Computed properties of Co6ZnGaGe4 (P6/mmm)

This crystal was derived from Co3GaGe2 (P6/mmm; itself a constructed crystal) by replacing 50% of the Ga by Zn in an ordered pattern.

How was it computed?
PBEsol: plane-wave DFT (our DFT code), gave the structure
HSE06: hybrid DFT (our DFT code), relaxed for itself
LDA+SOC: plane-wave DFT (VASP), at the PBEsol geometry

Computing times, on virtual CPUs of a shared AMD EPYC server
Method | k-points | One run
PBEsol (our DFT code) | 7×7×4 | 91 s on 1 CPU
LDA+SOC (VASP) | 7×7×4 | not given
v2-sregTM (VASP) | 7×7×4 | not given
r2SCAN (our DFT code) | 7×7×4 | 74 s on 1 CPU
HSE06 (our DFT code) | 7×7×4 | 66 s on 16 CPUs
PBEsol+DMFT (w2dynamics) | 8×8×4 | not given
One run is the wall time to compute the 12-atom cell from scratch, at fixed geometry with those k-points, plus any analysis of its bands, orbitals and charges, which differs between methods. DMFT's k-points and times are for primitive cells, which can have fewer atoms, and one run covers its bands and all the iterations of its loop.

HSE06 tends to make a metal's bands too wide and its moments too large, so a GGA is often nearer to measurement. Bulk Co6ZnGaGe4 was computed with parallel spins. At its relaxed geometry under PBEsol, the lower of two antiparallel starts ends within 15 meV per magnetic atom, so the true order is left open.

What does the calculation predict?
Formation energy (eV/atom): PBEsol gives −0.246
Spin moment per atom (μB): PBEsol gives 0.08, HSE06 gives 0.28, LDA+SOC gives 0.05
Volume per atom (Å³): PBEsol gives 13.43
Bulk modulus (GPa): PBEsol gives 170

It has no band gap in PBEsol, and the states at the Fermi level are mainly Co d. It has none in HSE06 either. PBEsol in the program GPAW has no result, as it didn't converge within the allowed steps. Dynamical mean-field theory (PBEsol+DMFT in w2dynamics; U = 7.3 eV and J = 0.88 eV on Co d) describes the paramagnet at 600 K. Such results depend on U and J. The paramagnet is a Fermi liquid. It has a mass enhancement of 1.6 and no large unscreened d moment.

What is known of its stability?
At 0 K, PBEsol finds no imaginary vibration at the zone centre.

Where are the atoms?
The crystal is hexagonal (P6/mmm). Its primitive cell in extended XYZ format, in Å:
12
Lattice="4.9606 0 0 -2.4803 4.296 0 0 0 7.5622" pbc="T T T"
Co 2.48 0 0
Co 2.48 0 3.781
Co 1.24 2.148 0
Co 1.24 2.148 3.781
Co -1.24 2.148 0
Co -1.24 2.148 3.781
Zn 0 0 0
Ga 0 0 3.781
Ge 0 2.864 1.89
Ge 0 2.864 5.672
Ge 2.48 1.432 1.89
Ge 2.48 1.432 5.672